Relaxed structures from a DFT study of Mn at the Σ9 (114)[1-10] symmetric tilt grain boundary in fcc Cu

They can include metastable forms and reference structures, such as a clean host or a free molecule. Learned potentials proposed many of the starting structures, and made any amorphous part.

A periodic cell (Cu215Mn, net moment 4.3 μB), relaxed in r2SCAN with the first 32 atoms held:
216
Lattice="10.1135 0 0 5.0567 10.727 0 0 0 22.9923" pbc="T T T"
Cu 5.689 7.987 0.037
Cu 8.217 7.987 0.037
Cu 10.745 7.987 0.037
Cu 13.273 7.987 0.037
Cu 3.16 4.641 0.603
Cu 5.689 4.641 0.603
Cu 8.217 4.641 0.603
Cu 10.745 4.641 0.603
Cu 0.632 0.581 1.017
Cu 3.16 0.581 1.017
Cu 5.689 0.581 1.017
Cu 8.217 0.581 1.017
Cu 4.425 6.601 1.585
Cu 6.953 6.601 1.585
Cu 9.481 6.601 1.585
Cu 12.009 6.601 1.585
Cu 0.632 1.237 21.408
Cu 3.16 1.237 21.408
Cu 5.689 1.237 21.408
Cu 8.217 1.237 21.408
Cu 4.425 5.945 21.976
Cu 6.953 5.945 21.976
Cu 9.481 5.945 21.976
Cu 12.009 5.945 21.976
Cu 6.953 10.004 22.389
Cu 9.481 10.004 22.389
Cu 12.009 10.004 22.389
Cu 14.538 10.004 22.389
Cu 1.896 2.623 22.955
Cu 4.425 2.623 22.955
Cu 6.953 2.623 22.955
Cu 9.481 2.623 22.955
Cu 4.425 9.212 2.011
Cu 6.953 9.212 2.012
Cu 9.482 9.211 2.012
Cu 12.01 9.211 2.012
Cu 3.163 2.747 2.144
Cu 5.69 2.746 2.144
Cu 8.218 2.747 2.144
Cu 10.747 2.746 2.144
Cu 3.162 5.035 3.024
Cu 5.69 5.034 3.023
Cu 8.218 5.035 3.025
Cu 10.747 5.035 3.024
Cu 1.898 0.837 3.158
Cu 4.426 0.836 3.159
Cu 6.954 0.836 3.159
Cu 9.482 0.836 3.158
Cu 5.689 7.469 3.571
Cu 8.217 7.47 3.573
Cu 10.745 7.47 3.574
Cu 13.273 7.47 3.573
Cu 1.898 3.263 4.22
Cu 4.427 3.262 4.221
Cu 6.954 3.262 4.22
Cu 9.483 3.263 4.22
Cu 5.691 9.763 4.3
Cu 8.22 9.763 4.303
Cu 10.748 9.762 4.305
Cu 13.275 9.763 4.303
Cu 4.43 5.737 5.036
Cu 6.954 5.738 5.036
Cu 9.483 5.739 5.036
Cu 12.014 5.739 5.036
Cu 3.164 1.411 5.246
Cu 5.692 1.409 5.247
Cu 8.22 1.411 5.246
Cu 10.749 1.411 5.244
Cu 4.429 8.049 5.738
Cu 6.955 8.049 5.739
Cu 9.486 8.049 5.745
Cu 12.012 8.049 5.745
Cu 3.166 3.96 6.239
Cu 5.693 3.961 6.241
Cu 8.22 3.96 6.239
Cu 10.75 3.965 6.237
Cu 6.955 10.361 6.444
Cu 14.545 10.361 6.444
Cu 9.485 10.358 6.45
Cu 12.015 10.358 6.45
Cu 3.171 6.332 7.175
Cu 5.694 6.336 7.183
Cu 8.218 6.332 7.175
Cu 10.751 6.331 7.178
Cu 1.898 2.115 7.265
Cu 4.431 2.11 7.268
Cu 6.959 2.11 7.268
Cu 9.491 2.114 7.265
Cu 5.696 8.63 7.91
Cu 8.215 8.629 7.904
Cu 10.753 8.622 7.923
Cu 13.292 8.629 7.905
Cu 4.432 4.532 8.329
Cu 6.958 4.532 8.329
Cu 9.486 4.53 8.327
Cu 12.018 4.53 8.327
Cu 0.638 0.34 8.466
Cu 3.154 0.346 8.454
Cu 5.695 0.338 8.459
Cu 8.237 0.345 8.454
Cu 3.166 2.622 9.347
Cu 8.222 2.622 9.347
Cu 5.694 2.615 9.351
Cu 10.751 2.631 9.352
Cu 9.469 6.873 9.445
Cu 12.038 6.873 9.446
Cu 4.439 6.881 9.473
Cu 6.954 6.882 9.473
Cu 6.953 9.495 9.907
Cu 9.46 9.512 9.88
Cu 12.046 9.512 9.881
Cu 14.554 9.495 9.907
Cu 3.174 4.785 10.472
Cu 5.697 4.779 10.475
Cu 8.22 4.785 10.471
Cu 10.754 4.817 10.471
Cu 0.638 0.733 10.895
Cu 3.157 0.728 10.891
Cu 5.695 0.706 10.893
Cu 8.232 0.728 10.891
Mn 10.753 8.095 11.434
Cu 4.432 2.734 11.531
Cu 6.957 2.735 11.531
Cu 1.902 2.755 11.528
Cu 9.487 2.755 11.528
Cu 5.696 8.096 11.457
Cu 8.204 8.095 11.454
Cu 13.302 8.095 11.455
Cu 4.44 6.073 12.104
Cu 6.954 6.073 12.104
Cu 9.465 6.053 12.125
Cu 12.043 6.053 12.124
Cu 6.953 10.141 12.511
Cu 14.547 10.142 12.512
Cu 9.47 10.159 12.526
Cu 12.029 10.16 12.527
Cu 3.175 4.104 13.096
Cu 5.695 4.115 13.086
Cu 8.215 4.105 13.096
Cu 10.752 4.114 13.096
Cu 3.159 1.517 13.516
Cu 5.693 1.519 13.514
Cu 8.227 1.517 13.516
Cu 10.75 1.512 13.508
Cu 4.436 7.974 13.646
Cu 6.955 7.975 13.646
Cu 9.471 7.974 13.66
Cu 12.034 7.974 13.66
Cu 4.431 5.686 14.529
Cu 6.959 5.686 14.529
Cu 9.486 5.683 14.539
Cu 12.018 5.683 14.539
Cu 5.694 9.891 14.658
Cu 8.214 9.891 14.661
Cu 10.75 9.885 14.65
Cu 13.287 9.891 14.662
Cu 1.902 3.255 15.086
Cu 4.433 3.255 15.086
Cu 6.957 3.255 15.086
Cu 9.488 3.255 15.085
Cu 5.694 7.461 15.727
Cu 8.216 7.459 15.735
Cu 10.751 7.459 15.729
Cu 13.286 7.459 15.735
Cu 1.899 0.963 15.808
Cu 4.428 0.96 15.804
Cu 6.956 0.96 15.804
Cu 9.486 0.963 15.808
Cu 3.167 4.988 16.55
Cu 5.694 4.989 16.548
Cu 8.221 4.988 16.549
Cu 10.751 4.988 16.552
Cu 4.429 9.317 16.748
Cu 6.954 9.317 16.748
Cu 9.483 9.316 16.743
Cu 12.012 9.316 16.743
Cu 3.164 2.677 17.251
Cu 5.692 2.677 17.252
Cu 8.22 2.677 17.251
Cu 10.749 2.678 17.252
Cu 4.43 6.767 17.754
Cu 6.954 6.767 17.754
Cu 9.483 6.767 17.75
Cu 12.013 6.767 17.751
Cu 5.689 0.366 17.949
Cu 0.632 0.368 17.953
Cu 3.162 0.367 17.951
Cu 8.217 0.367 17.951
Cu 4.427 4.394 18.692
Cu 6.956 4.394 18.692
Cu 9.483 4.394 18.693
Cu 12.012 4.394 18.693
Cu 5.689 8.623 18.771
Cu 8.217 8.623 18.769
Cu 10.745 8.623 18.768
Cu 13.273 8.623 18.769
Cu 1.896 2.101 19.419
Cu 4.425 2.101 19.418
Cu 6.953 2.1 19.418
Cu 9.481 2.101 19.419
Cu 3.161 6.196 19.837
Cu 5.689 6.194 19.839
Cu 8.218 6.196 19.836
Cu 10.746 6.196 19.836
Cu 6.952 10.396 19.967
Cu 9.481 10.396 19.966
Cu 12.008 10.396 19.966
Cu 14.537 10.396 19.967
Cu 4.423 8.109 20.848
Cu 6.952 8.109 20.848
Cu 9.48 8.109 20.847
Cu 12.008 8.109 20.847
Cu 3.162 3.846 20.982
Cu 5.69 3.846 20.981
Cu 8.218 3.846 20.982
Cu 10.747 3.847 20.982

A periodic cell (Cu215Mn, net moment 4.2 μB), relaxed in r2SCAN with the first 32 atoms held:
216
Lattice="10.1135 0 0 5.0567 10.727 0 0 0 22.9923" pbc="T T T"
Cu 5.689 7.987 0.037
Cu 8.217 7.987 0.037
Cu 10.745 7.987 0.037
Cu 13.273 7.987 0.037
Cu 3.16 4.641 0.603
Cu 5.689 4.641 0.603
Cu 8.217 4.641 0.603
Cu 10.745 4.641 0.603
Cu 0.632 0.581 1.017
Cu 3.16 0.581 1.017
Cu 5.689 0.581 1.017
Cu 8.217 0.581 1.017
Cu 4.425 6.601 1.585
Cu 6.953 6.601 1.585
Cu 9.481 6.601 1.585
Cu 12.009 6.601 1.585
Cu 0.632 1.237 21.408
Cu 3.16 1.237 21.408
Cu 5.689 1.237 21.408
Cu 8.217 1.237 21.408
Cu 4.425 5.945 21.976
Cu 6.953 5.945 21.976
Cu 9.481 5.945 21.976
Cu 12.009 5.945 21.976
Cu 6.953 10.004 22.389
Cu 9.481 10.004 22.389
Cu 12.009 10.004 22.389
Cu 14.538 10.004 22.389
Cu 1.896 2.623 22.955
Cu 4.425 2.623 22.955
Cu 6.953 2.623 22.955
Cu 9.481 2.623 22.955
Cu 4.425 9.21 2.012
Cu 6.953 9.21 2.012
Cu 9.482 9.211 2.011
Cu 12.009 9.211 2.011
Cu 3.161 2.747 2.144
Cu 5.691 2.746 2.143
Cu 8.22 2.747 2.144
Cu 10.747 2.747 2.146
Cu 3.16 5.034 3.025
Cu 5.69 5.034 3.023
Cu 8.22 5.034 3.025
Cu 10.747 5.036 3.027
Cu 1.898 0.835 3.157
Cu 4.426 0.836 3.157
Cu 6.953 0.836 3.157
Cu 9.482 0.835 3.157
Cu 5.689 7.465 3.573
Cu 8.217 7.468 3.574
Cu 10.745 7.471 3.574
Cu 13.274 7.468 3.574
Cu 1.897 3.262 4.224
Cu 4.426 3.263 4.219
Cu 6.955 3.263 4.219
Cu 9.484 3.262 4.224
Cu 5.691 9.759 4.298
Cu 8.223 9.761 4.299
Cu 10.748 9.765 4.306
Cu 13.272 9.761 4.299
Cu 4.429 5.733 5.038
Cu 6.956 5.733 5.038
Cu 9.484 5.739 5.042
Cu 12.014 5.738 5.042
Cu 3.167 1.41 5.243
Cu 5.692 1.412 5.246
Cu 8.217 1.411 5.243
Cu 10.749 1.404 5.243
Cu 4.429 8.045 5.739
Cu 6.956 8.044 5.739
Cu 9.486 8.052 5.742
Cu 12.013 8.052 5.742
Cu 3.167 3.957 6.242
Cu 5.693 3.952 6.241
Cu 8.219 3.957 6.243
Cu 10.75 3.961 6.247
Cu 6.967 10.353 6.435
Cu 14.533 10.353 6.435
Cu 9.487 10.363 6.455
Cu 12.013 10.363 6.455
Cu 3.172 6.337 7.18
Cu 5.694 6.327 7.182
Cu 8.216 6.338 7.181
Cu 10.751 6.342 7.182
Cu 1.907 2.103 7.26
Cu 4.431 2.1 7.273
Cu 6.96 2.101 7.273
Cu 9.483 2.104 7.26
Cu 5.697 8.62 7.905
Cu 8.232 8.629 7.908
Cu 10.753 8.634 7.917
Cu 13.275 8.628 7.907
Cu 4.433 4.525 8.328
Cu 6.958 4.525 8.328
Cu 9.48 4.55 8.323
Cu 12.024 4.549 8.323
Cu 0.639 0.321 8.425
Cu 3.16 0.331 8.478
Cu 5.696 0.333 8.479
Cu 8.231 0.332 8.478
Cu 3.159 2.62 9.349
Cu 8.231 2.62 9.35
Cu 10.752 2.657 9.309
Cu 5.695 2.618 9.35
Cu 4.434 6.878 9.471
Cu 6.959 6.879 9.472
Cu 9.486 6.895 9.473
Cu 12.02 6.894 9.473
Cu 6.974 9.465 9.898
Cu 9.493 9.49 9.919
Cu 12.015 9.489 9.919
Cu 14.533 9.464 9.897
Cu 3.174 4.804 10.464
Cu 5.697 4.792 10.468
Cu 8.221 4.805 10.463
Cu 10.753 4.815 10.458
Mn 0.637 0.734 10.885
Cu 3.197 0.732 10.913
Cu 5.694 0.732 10.905
Cu 8.193 0.731 10.914
Cu 1.912 2.802 11.517
Cu 4.434 2.764 11.528
Cu 6.956 2.764 11.528
Cu 9.478 2.801 11.517
Cu 5.696 8.105 11.464
Cu 8.227 8.088 11.462
Cu 10.753 8.084 11.46
Cu 13.279 8.088 11.462
Cu 4.437 6.077 12.104
Cu 6.958 6.077 12.104
Cu 9.487 6.072 12.108
Cu 12.021 6.072 12.108
Cu 6.981 10.12 12.529
Cu 9.495 10.13 12.519
Cu 12.004 10.13 12.519
Cu 14.519 10.12 12.529
Cu 3.174 4.128 13.1
Cu 5.695 4.123 13.093
Cu 8.217 4.128 13.1
Cu 10.752 4.124 13.099
Cu 3.161 1.514 13.501
Cu 5.694 1.513 13.508
Cu 8.227 1.514 13.502
Cu 10.75 1.519 13.518
Cu 9.488 7.972 13.647
Cu 12.018 7.972 13.647
Cu 4.431 7.965 13.651
Cu 6.961 7.964 13.651
Cu 4.434 5.688 14.536
Cu 6.957 5.688 14.536
Cu 9.488 5.689 14.535
Cu 12.017 5.689 14.535
Cu 5.694 9.887 14.657
Cu 8.228 9.886 14.667
Cu 10.75 9.887 14.664
Cu 13.273 9.886 14.667
Cu 1.904 3.256 15.084
Cu 4.432 3.253 15.081
Cu 6.958 3.253 15.081
Cu 9.486 3.256 15.084
Cu 5.695 7.465 15.73
Cu 8.223 7.464 15.728
Cu 10.751 7.464 15.727
Cu 13.28 7.464 15.728
Cu 1.9 0.961 15.806
Cu 4.428 0.963 15.805
Cu 6.956 0.962 15.805
Cu 9.484 0.961 15.806
Cu 3.167 4.989 16.548
Cu 5.694 4.989 16.55
Cu 8.222 4.99 16.548
Cu 10.751 4.989 16.548
Cu 4.427 9.318 16.748
Cu 6.956 9.319 16.748
Cu 9.486 9.317 16.753
Cu 12.011 9.316 16.753
Cu 3.164 2.678 17.249
Cu 8.22 2.679 17.249
Cu 10.749 2.678 17.248
Cu 5.692 2.679 17.25
Cu 9.484 6.768 17.749
Cu 12.013 6.768 17.749
Cu 4.428 6.768 17.75
Cu 6.956 6.768 17.75
Cu 0.633 0.368 17.951
Cu 3.162 0.369 17.952
Cu 5.689 0.37 17.952
Cu 8.217 0.369 17.952
Cu 4.427 4.395 18.692
Cu 6.956 4.395 18.691
Cu 9.484 4.395 18.691
Cu 12.012 4.395 18.691
Cu 5.689 8.623 18.77
Cu 8.217 8.622 18.771
Cu 10.746 8.621 18.774
Cu 13.275 8.622 18.771
Cu 1.896 2.102 19.417
Cu 4.424 2.102 19.419
Cu 6.953 2.102 19.418
Cu 9.481 2.102 19.417
Cu 3.161 6.196 19.836
Cu 5.689 6.195 19.836
Cu 8.218 6.196 19.836
Cu 10.746 6.196 19.836
Cu 6.952 10.397 19.967
Cu 9.481 10.396 19.967
Cu 12.009 10.396 19.967
Cu 14.537 10.397 19.967
Cu 4.424 8.109 20.848
Cu 6.952 8.109 20.848
Cu 9.48 8.109 20.849
Cu 12.01 8.109 20.849
Cu 3.161 3.847 20.981
Cu 5.69 3.847 20.981
Cu 8.218 3.846 20.981
Cu 10.747 3.847 20.981

A periodic cell (Cu215Mn, net moment 4.2 μB), relaxed in r2SCAN with the first 32 atoms held:
216
Lattice="10.1135 0 0 5.0567 10.727 0 0 0 22.9923" pbc="T T T"
Cu 5.689 7.987 0.037
Cu 8.217 7.987 0.037
Cu 10.745 7.987 0.037
Cu 13.273 7.987 0.037
Cu 3.16 4.641 0.603
Cu 5.689 4.641 0.603
Cu 8.217 4.641 0.603
Cu 10.745 4.641 0.603
Cu 0.632 0.581 1.017
Cu 3.16 0.581 1.017
Cu 5.689 0.581 1.017
Cu 8.217 0.581 1.017
Cu 4.425 6.601 1.585
Cu 6.953 6.601 1.585
Cu 9.481 6.601 1.585
Cu 12.009 6.601 1.585
Cu 0.632 1.237 21.408
Cu 3.16 1.237 21.408
Cu 5.689 1.237 21.408
Cu 8.217 1.237 21.408
Cu 4.425 5.945 21.976
Cu 6.953 5.945 21.976
Cu 9.481 5.945 21.976
Cu 12.009 5.945 21.976
Cu 6.953 10.004 22.389
Cu 9.481 10.004 22.389
Cu 12.009 10.004 22.389
Cu 14.538 10.004 22.389
Cu 1.896 2.623 22.955
Cu 4.425 2.623 22.955
Cu 6.953 2.623 22.955
Cu 9.481 2.623 22.955
Cu 4.425 9.213 2.012
Cu 6.953 9.212 2.01
Cu 9.482 9.213 2.013
Cu 12.01 9.212 2.013
Cu 3.163 2.747 2.144
Cu 5.691 2.747 2.145
Cu 8.218 2.747 2.145
Cu 10.746 2.747 2.144
Cu 3.163 5.035 3.024
Cu 5.691 5.035 3.026
Cu 8.218 5.035 3.026
Cu 10.746 5.035 3.024
Cu 1.897 0.838 3.156
Cu 4.427 0.837 3.158
Cu 6.954 0.836 3.16
Cu 9.481 0.837 3.158
Cu 5.69 7.47 3.571
Cu 8.215 7.47 3.571
Cu 10.744 7.472 3.572
Cu 13.275 7.472 3.572
Cu 1.898 3.264 4.219
Cu 4.428 3.264 4.222
Cu 6.955 3.263 4.223
Cu 9.482 3.264 4.222
Cu 5.692 9.764 4.3
Cu 8.218 9.764 4.3
Cu 10.749 9.764 4.308
Cu 13.275 9.764 4.308
Cu 4.429 5.738 5.039
Cu 6.957 5.74 5.041
Cu 9.485 5.738 5.039
Cu 12.013 5.742 5.034
Cu 3.163 1.412 5.242
Cu 5.693 1.41 5.249
Cu 8.22 1.41 5.249
Cu 10.75 1.412 5.242
Cu 4.435 8.049 5.733
Cu 9.479 8.049 5.734
Cu 6.957 8.052 5.743
Cu 12.013 8.05 5.738
Cu 3.162 3.963 6.238
Cu 5.694 3.962 6.244
Cu 8.222 3.961 6.244
Cu 10.753 3.963 6.238
Cu 6.957 10.363 6.448
Cu 9.478 10.362 6.446
Cu 14.55 10.362 6.446
Cu 12.014 10.36 6.464
Cu 3.165 6.331 7.178
Cu 5.693 6.34 7.184
Cu 8.225 6.34 7.185
Cu 10.753 6.331 7.178
Cu 1.902 2.105 7.267
Cu 4.423 2.115 7.263
Cu 6.959 2.108 7.271
Cu 9.495 2.115 7.263
Cu 5.704 8.633 7.916
Cu 8.218 8.633 7.916
Cu 10.734 8.624 7.892
Cu 13.301 8.624 7.892
Cu 4.43 4.537 8.329
Cu 6.96 4.539 8.327
Cu 9.49 4.537 8.329
Cu 12.017 4.524 8.326
Cu 0.645 0.334 8.474
Cu 3.16 0.334 8.474
Cu 5.672 0.347 8.464
Cu 8.247 0.347 8.464
Cu 3.167 2.622 9.348
Cu 5.694 2.63 9.345
Cu 8.223 2.63 9.345
Cu 10.75 2.622 9.348
Cu 4.428 6.892 9.478
Cu 6.961 6.888 9.474
Cu 9.494 6.892 9.477
Cu 12.018 6.855 9.464
Cu 6.961 9.49 9.926
Cu 9.468 9.489 9.925
Mn 12.018 9.473 9.927
Cu 14.567 9.489 9.925
Cu 3.17 4.793 10.471
Cu 5.698 4.799 10.466
Cu 8.224 4.799 10.466
Cu 10.753 4.793 10.471
Cu 0.641 0.737 10.905
Cu 3.163 0.737 10.905
Cu 5.682 0.754 10.912
Cu 8.236 0.754 10.912
Cu 1.902 2.76 11.528
Cu 4.425 2.771 11.527
Cu 6.959 2.766 11.525
Cu 9.493 2.772 11.527
Cu 5.701 8.076 11.464
Cu 8.22 8.076 11.464
Cu 10.737 8.052 11.489
Cu 13.298 8.053 11.49
Cu 4.443 6.053 12.12
Cu 6.961 6.063 12.113
Cu 9.48 6.053 12.12
Cu 12.018 6.057 12.117
Cu 6.957 10.129 12.506
Cu 9.489 10.123 12.503
Cu 12.013 10.146 12.523
Cu 14.538 10.122 12.503
Cu 3.165 4.114 13.102
Cu 5.697 4.11 13.101
Cu 8.222 4.11 13.101
Cu 10.754 4.114 13.102
Cu 3.166 1.508 13.504
Cu 5.692 1.512 13.51
Cu 8.223 1.512 13.509
Cu 10.749 1.507 13.504
Cu 6.961 7.97 13.649
Cu 4.44 7.966 13.656
Cu 9.481 7.967 13.656
Cu 12.017 7.972 13.652
Cu 4.431 5.683 14.539
Cu 6.96 5.684 14.537
Cu 9.489 5.683 14.539
Cu 12.016 5.686 14.54
Cu 5.694 9.89 14.65
Cu 8.222 9.889 14.65
Cu 10.747 9.886 14.657
Cu 13.282 9.886 14.657
Cu 1.903 3.251 15.087
Cu 4.43 3.251 15.087
Cu 6.959 3.251 15.088
Cu 9.488 3.251 15.087
Cu 5.697 7.46 15.731
Cu 8.221 7.46 15.731
Cu 10.75 7.461 15.729
Cu 13.281 7.461 15.729
Cu 1.9 0.959 15.804
Cu 4.427 0.958 15.805
Cu 6.956 0.958 15.803
Cu 9.485 0.958 15.805
Cu 3.166 4.986 16.552
Cu 5.694 4.986 16.551
Cu 8.223 4.986 16.551
Cu 10.751 4.986 16.552
Cu 4.429 9.316 16.745
Cu 6.956 9.318 16.743
Cu 9.482 9.316 16.745
Cu 12.012 9.315 16.744
Cu 3.164 2.675 17.251
Cu 5.692 2.675 17.252
Cu 8.22 2.674 17.252
Cu 10.748 2.675 17.252
Cu 9.485 6.766 17.75
Cu 12.013 6.768 17.75
Cu 4.428 6.766 17.75
Cu 6.956 6.766 17.752
Cu 8.217 0.365 17.95
Cu 0.632 0.366 17.951
Cu 3.161 0.366 17.951
Cu 5.689 0.365 17.95
Cu 4.427 4.393 18.694
Cu 6.956 4.393 18.693
Cu 9.484 4.393 18.693
Cu 12.012 4.393 18.693
Cu 5.689 8.622 18.769
Cu 8.217 8.622 18.769
Cu 10.745 8.622 18.768
Cu 13.274 8.622 18.768
Cu 1.896 2.1 19.418
Cu 4.425 2.099 19.419
Cu 6.953 2.099 19.418
Cu 9.481 2.1 19.418
Cu 3.161 6.195 19.836
Cu 5.689 6.195 19.837
Cu 8.218 6.195 19.837
Cu 10.746 6.195 19.836
Cu 6.952 10.396 19.967
Cu 9.48 10.396 19.967
Cu 12.009 10.396 19.967
Cu 14.537 10.396 19.967
Cu 4.423 8.109 20.847
Cu 6.952 8.108 20.847
Cu 9.481 8.109 20.847
Cu 12.009 8.109 20.847
Cu 3.161 3.846 20.982
Cu 5.69 3.846 20.982
Cu 8.218 3.846 20.982
Cu 10.746 3.846 20.982

A slab (Cu215Mn, net moment 4.3 μB), relaxed in r2SCAN with the first 32 atoms held:
216
Lattice="10.1135 0 0 5.0567 10.727 0 0 0 35.8" pbc="T T F"
Cu 0.633 1.252 16.306
Cu 3.161 1.252 16.306
Cu 5.69 1.252 16.306
Cu 8.218 1.252 16.306
Cu 4.426 5.955 16.878
Cu 6.954 5.955 16.878
Cu 9.482 5.955 16.878
Cu 12.01 5.955 16.878
Cu 6.954 10.02 17.302
Cu 9.482 10.02 17.302
Cu 12.01 10.02 17.302
Cu 14.539 10.02 17.302
Cu 1.897 2.639 17.849
Cu 4.426 2.639 17.849
Cu 6.954 2.639 17.849
Cu 9.482 2.639 17.849
Cu 5.69 8.003 17.95
Cu 8.218 8.003 17.95
Cu 10.746 8.003 17.95
Cu 13.274 8.003 17.95
Cu 3.161 4.656 18.496
Cu 5.69 4.656 18.496
Cu 8.218 4.656 18.496
Cu 10.746 4.656 18.496
Cu 0.633 0.592 18.92
Cu 3.161 0.592 18.92
Cu 5.69 0.592 18.92
Cu 8.218 0.592 18.92
Cu 4.426 6.616 19.492
Cu 6.954 6.616 19.492
Cu 9.482 6.616 19.492
Cu 12.01 6.616 19.492
Cu 5.681 8.278 6.501
Cu 8.209 8.278 6.501
Cu 10.738 8.278 6.501
Cu 13.266 8.278 6.502
Cu 4.417 6.106 6.951
Cu 6.945 6.106 6.951
Cu 9.474 6.106 6.951
Cu 12.002 6.106 6.951
Cu 6.945 10.294 7.476
Cu 9.473 10.294 7.476
Cu 12.002 10.294 7.477
Cu 14.53 10.294 7.476
Cu 3.152 4.061 7.904
Cu 5.68 4.061 7.905
Cu 8.209 4.061 7.905
Cu 10.737 4.061 7.905
Cu 4.417 8.01 8.541
Cu 6.945 8.01 8.541
Cu 9.473 8.01 8.541
Cu 12.002 8.01 8.541
Cu 3.152 1.515 8.581
Cu 5.68 1.515 8.581
Cu 8.209 1.515 8.581
Cu 10.737 1.515 8.581
Cu 4.415 5.664 9.338
Cu 6.944 5.664 9.338
Cu 9.472 5.664 9.338
Cu 12.001 5.664 9.338
Cu 5.683 9.898 9.59
Cu 8.211 9.897 9.59
Cu 10.739 9.898 9.59
Cu 13.268 9.897 9.59
Cu 1.888 3.264 9.946
Cu 4.416 3.264 9.946
Cu 6.945 3.264 9.946
Cu 9.473 3.264 9.946
Cu 5.682 7.438 10.586
Cu 8.21 7.437 10.586
Cu 10.738 7.437 10.586
Cu 13.267 7.437 10.586
Cu 1.893 0.964 10.775
Cu 4.421 0.964 10.775
Cu 6.95 0.964 10.775
Cu 9.478 0.964 10.775
Cu 3.154 5.005 11.399
Cu 5.683 5.005 11.399
Cu 8.211 5.005 11.399
Cu 10.739 5.005 11.399
Cu 4.422 9.294 11.661
Cu 6.95 9.294 11.661
Cu 9.479 9.294 11.661
Cu 12.007 9.294 11.661
Cu 3.16 2.7 12.144
Cu 5.688 2.7 12.143
Cu 8.216 2.7 12.144
Cu 10.745 2.7 12.144
Cu 4.423 6.779 12.631
Cu 6.951 6.779 12.631
Cu 9.479 6.779 12.632
Cu 12.008 6.779 12.632
Cu 0.633 0.368 12.876
Cu 3.162 0.368 12.876
Cu 5.69 0.368 12.876
Cu 8.218 0.368 12.876
Cu 4.425 4.416 13.567
Cu 6.953 4.416 13.567
Cu 9.482 4.416 13.567
Cu 12.01 4.416 13.567
Cu 5.69 8.623 13.688
Cu 8.218 8.623 13.688
Cu 10.747 8.623 13.689
Cu 13.275 8.623 13.688
Cu 1.899 2.12 14.314
Cu 4.427 2.12 14.314
Cu 6.955 2.12 14.314
Cu 9.484 2.12 14.314
Cu 3.162 6.211 14.731
Cu 5.69 6.211 14.731
Cu 8.218 6.211 14.731
Cu 10.747 6.211 14.732
Cu 6.956 10.402 14.882
Cu 9.485 10.402 14.882
Cu 12.013 10.402 14.882
Cu 14.541 10.402 14.882
Cu 4.425 8.118 15.766
Cu 6.954 8.119 15.766
Cu 9.482 8.118 15.766
Cu 12.011 8.118 15.766
Cu 3.16 3.863 15.871
Cu 5.688 3.863 15.871
Cu 8.217 3.863 15.871
Cu 10.745 3.863 15.871
Cu 4.425 9.229 19.927
Cu 6.954 9.229 19.928
Cu 9.482 9.227 19.925
Cu 12.009 9.227 19.924
Cu 3.16 2.755 20.032
Cu 5.69 2.755 20.032
Cu 8.221 2.755 20.032
Cu 10.747 2.756 20.034
Cu 3.162 5.039 20.915
Cu 5.692 5.039 20.914
Cu 8.222 5.039 20.915
Cu 10.749 5.038 20.916
Cu 1.896 0.85 21.07
Cu 4.425 0.849 21.067
Cu 6.956 0.849 21.067
Cu 9.485 0.85 21.07
Cu 5.692 7.489 21.481
Cu 8.22 7.484 21.484
Cu 10.748 7.482 21.484
Cu 13.277 7.484 21.483
Cu 1.897 3.259 22.113
Cu 4.425 3.26 22.108
Cu 6.956 3.26 22.108
Cu 9.485 3.259 22.113
Cu 5.69 9.782 22.235
Cu 8.22 9.78 22.225
Cu 10.747 9.779 22.224
Cu 13.274 9.78 22.225
Cu 4.428 5.736 22.916
Cu 6.953 5.736 22.916
Cu 9.483 5.735 22.922
Cu 12.011 5.735 22.922
Cu 3.159 1.417 23.169
Cu 5.688 1.417 23.164
Cu 8.217 1.417 23.169
Cu 10.744 1.417 23.181
Cu 4.425 8.063 23.655
Cu 6.952 8.063 23.655
Cu 9.48 8.065 23.655
Cu 12.012 8.065 23.654
Cu 3.163 3.94 24.133
Cu 5.687 3.927 24.131
Cu 8.212 3.941 24.133
Cu 10.744 3.94 24.14
Cu 6.954 10.366 24.403
Cu 9.482 10.368 24.391
Cu 12 10.367 24.391
Cu 14.528 10.365 24.404
Cu 3.161 6.329 25.023
Cu 5.686 6.309 25.015
Cu 8.212 6.33 25.023
Cu 10.743 6.334 25.023
Cu 1.897 2.093 25.22
Cu 4.421 2.078 25.212
Cu 6.945 2.078 25.212
Cu 9.469 2.092 25.22
Cu 5.682 8.597 25.86
Cu 8.204 8.626 25.861
Cu 10.739 8.629 25.852
Cu 13.274 8.626 25.861
Cu 4.42 4.524 26.21
Cu 6.948 4.524 26.21
Cu 9.474 4.549 26.213
Cu 12.008 4.549 26.213
Cu 3.19 0.29 26.459
Cu 5.681 0.299 26.459
Cu 8.172 0.289 26.459
Mn 0.625 0.308 26.559
Cu 4.419 6.858 27.219
Cu 6.944 6.858 27.219
Cu 9.472 6.884 27.223
Cu 12.005 6.884 27.223
Cu 3.147 2.64 27.263
Cu 5.682 2.637 27.261
Cu 8.217 2.639 27.263
Cu 10.739 2.702 27.288
Cu 6.961 9.373 27.95
Cu 9.484 9.416 27.902
Cu 11.992 9.416 27.902
Cu 14.515 9.373 27.95
Cu 3.154 4.925 28.328
Cu 5.683 4.917 28.326
Cu 8.211 4.925 28.328
Cu 10.739 4.959 28.345
Cu 3.136 0.733 28.842
Cu 5.683 0.736 28.848
Cu 8.23 0.732 28.842
Cu 0.626 0.739 28.982
Cu 1.895 2.925 29.317
Cu 4.418 2.901 29.301
Cu 6.948 2.902 29.301
Cu 9.47 2.925 29.317
